Relaxed surfaces of TaB2 (P6/mmm)

Miller indices refer to the conventional cell with roughly a = 3.1 Å, c = 3.2 Å. A slab's termination, or an adsorbate's site, needn't be the most stable one. Unless it was free, the lattice is the bulk crystal's, which may come from another functional.

A (0001) slab with H added as an adsorbate (B18HTa9), relaxed in r2SCAN with the first 15 atoms held:
28
Lattice="0 5.3522 0 -4.6352 2.6761 0 0 0 23.1652" pbc="T T F"
B -1.545 0.892 6.238
B -3.09 1.784 6.238
B 0 1.784 6.238
B -3.09 3.568 6.238
B 0 3.568 6.238
B -1.545 4.46 6.238
Ta 0 0 7.883
Ta -1.545 2.676 7.883
Ta -3.09 5.352 7.883
B -1.545 0.892 9.506
B -3.09 1.784 9.506
B 0 1.784 9.506
B -3.09 3.568 9.506
B 0 3.568 9.506
B -1.545 4.46 9.506
Ta 0 0.003 11.171
Ta -1.548 2.674 11.171
Ta -3.087 5.351 11.171
B -1.545 0.892 12.838
B 0 1.791 12.831
B -3.09 3.568 12.838
B 0 3.568 12.809
B -1.539 4.457 12.831
B -3.096 7.133 12.831
Ta -1.544 2.677 14.348
Ta -3.091 5.353 14.348
Ta 0 5.351 14.348
H 0 3.568 15.383

A (0001) slab with H added as an adsorbate (B18HTa9), relaxed in r2SCAN with the first 15 atoms held:
28
Lattice="0 5.3522 0 -4.6352 2.6761 0 0 0 23.1652" pbc="T T F"
B -1.545 0.892 6.238
B -3.09 1.784 6.238
B 0 1.784 6.238
B -3.09 3.568 6.238
B 0 3.568 6.238
B -1.545 4.46 6.238
Ta 0 0 7.883
Ta -1.545 2.676 7.883
Ta -3.09 5.352 7.883
B -1.545 0.892 9.506
B -3.09 1.784 9.506
B 0 1.784 9.506
B -3.09 3.568 9.506
B 0 3.568 9.506
B -1.545 4.46 9.506
Ta 0 0.001 11.173
Ta -1.545 2.675 11.173
Ta -3.09 5.352 11.163
B -0.002 1.789 12.828
B -3.085 3.569 12.828
B -1.546 4.461 12.836
B -4.634 6.244 12.836
B -1.543 6.239 12.828
B -3.095 7.135 12.828
Ta -3.09 5.352 14.32
Ta -4.633 2.68 14.359
Ta -1.547 2.672 14.359
H -0.773 4.014 15.544

A (0001) slab with H added as an adsorbate (B18HTa9), relaxed in r2SCAN with the first 12 atoms held:
28
Lattice="0 5.3522 0 -4.6352 2.6761 0 0 0 23.1652" pbc="T T F"
Ta 0 0 6.337
Ta -1.545 2.676 6.337
Ta -3.09 5.352 6.337
B -1.545 0.892 7.843
B -3.09 1.784 7.843
B 0 1.784 7.843
B -3.09 3.568 7.843
B 0 3.568 7.843
B -1.545 4.46 7.843
Ta 0 0 9.506
Ta -1.545 2.676 9.506
Ta -3.09 5.352 9.506
B -3.09 1.784 11.174
B 0 1.784 11.174
B -3.089 3.568 11.157
B 0 3.57 11.157
B -1.545 4.46 11.174
B -1.546 6.244 11.157
Ta 0 0.009 12.804
Ta -1.538 2.672 12.804
Ta -3.097 5.348 12.804
B -3.053 3.548 14.416
B 0 3.607 14.417
B -1.544 4.46 14.441
B -1.582 6.224 14.416
B -3.091 7.136 14.441
B 0 1.783 14.509
H 0 1.789 15.724
